Relaxed structures: P-3m1 BaMg2Bi2(10-11) on P-3m1 SrMg2Bi2(10-11)

1 cell of BaMg2Bi2(10-11) on 1 of SrMg2Bi2(10-11), with [1-210] along [1-210]; the film is strained by −1.3% and −3.2% in the plane and +1.1% along its normal. The learned potential PET-MAD placed the film on the substrate, for up to three pairs of terminations. DFT then relaxed up to 6 Å on each side of the interface, with the rest of the substrate held and the rest of the film rigid, and the same atoms of each slab alone.

The interface (6 Ba, 24 Bi, 24 Mg and 6 Sr atoms), relaxed in r2SCAN+rVV10:
60
Lattice="4.7958 0 0 -2.3979 8.9598 0 0 0 56" pbc="T T F"
Mg 2.391 4.413 6.761
Bi -0.006 5.909 7.05
Sr 2.394 8.332 7.483
Bi 2.393 1.738 7.645
Mg -0.004 3.174 8.529
Mg 0.001 6.266 9.984
Bi 2.397 7.78 10.822
Sr 2.398 1.259 11.122
Bi 0 3.685 11.415
Mg 2.398 5.178 12.197
Mg 2.398 8.225 13.728
Bi 2.398 0.758 14.509
Sr 0 3.184 14.802
Bi 2.398 5.61 15.095
Mg 0 7.103 15.877
Mg 2.398 1.19 17.408
Bi 0 2.683 18.189
Sr 2.398 5.109 18.482
Bi 0 7.535 18.776
Mg 0 0.069 19.557
Mg 0 3.115 21.088
Bi 2.398 4.608 21.869
Sr 0.002 7.029 22.163
Bi -0.002 0.487 22.464
Mg 2.395 1.985 23.229
Mg 2.399 5.009 24.769
Bi 0.001 6.5 25.56
Sr 2.399 8.914 25.858
Bi 2.398 2.386 26.128
Mg 0.001 3.881 26.935
Mg 0.001 6.875 28.467
Bi 2.399 8.318 29.278
Ba 2.399 1.834 29.606
Bi 0.002 4.325 29.873
Mg 2.4 5.767 30.7
Mg 2.41 8.72 32.23
Bi 2.409 1.198 33.089
Ba 0.008 3.689 33.365
Bi 2.406 6.173 33.648
Mg 0.007 7.619 34.492
Mg 2.408 1.611 36.033
Bi 0.009 3.057 36.876
Ba 2.406 5.542 37.156
Bi 0.008 8.025 37.437
Mg 0.007 0.51 38.28
Mg 0.01 3.463 39.821
Bi 2.407 4.908 40.665
Ba 0.008 7.393 40.944
Bi 0.008 0.916 41.225
Mg 2.405 2.362 42.069
Mg 2.408 5.314 43.61
Bi 0.009 6.76 44.453
Ba 0.008 0.285 44.733
Bi 2.406 2.788 45.051
Mg 0.01 4.247 45.935
Mg 0.017 7.276 47.367
Bi 2.414 8.688 48.255
Ba 2.413 2.156 48.576
Bi 0.015 4.661 48.908
Mg 2.412 6.105 49.239

The strained slab of P-3m1 BaMg2Bi2(10-11) alone (6 Ba, 12 Bi and 12 Mg atoms), relaxed in r2SCAN+rVV10:
30
Lattice="4.7958 0 0 -2.3979 8.9598 0 0 0 33.6" pbc="T T F"
Mg 0.006 6.839 6.647
Bi 2.404 8.292 6.965
Ba 2.405 1.811 7.316
Bi 0.006 4.232 7.587
Mg 2.404 5.653 8.504
Mg 2.406 8.702 9.951
Bi 2.406 1.191 10.806
Ba 0.008 3.684 11.123
Bi 2.406 6.173 11.406
Mg 0.007 7.619 12.249
Mg 2.408 1.611 13.79
Bi 0.009 3.057 14.634
Ba 2.406 5.542 14.914
Bi 0.008 8.025 15.194
Mg 0.007 0.51 16.038
Mg 0.01 3.463 17.579
Bi 2.407 4.908 18.422
Ba 0.008 7.393 18.702
Bi 0.008 0.916 18.983
Mg 2.405 2.362 19.826
Mg 2.408 5.314 21.367
Bi 0.009 6.76 22.211
Ba 0.008 0.285 22.491
Bi 2.406 2.788 22.809
Mg 0.01 4.247 23.692
Mg 0.017 7.276 25.125
Bi 2.414 8.688 26.013
Ba 2.413 2.156 26.333
Bi 0.015 4.661 26.666
Mg 2.412 6.105 26.997
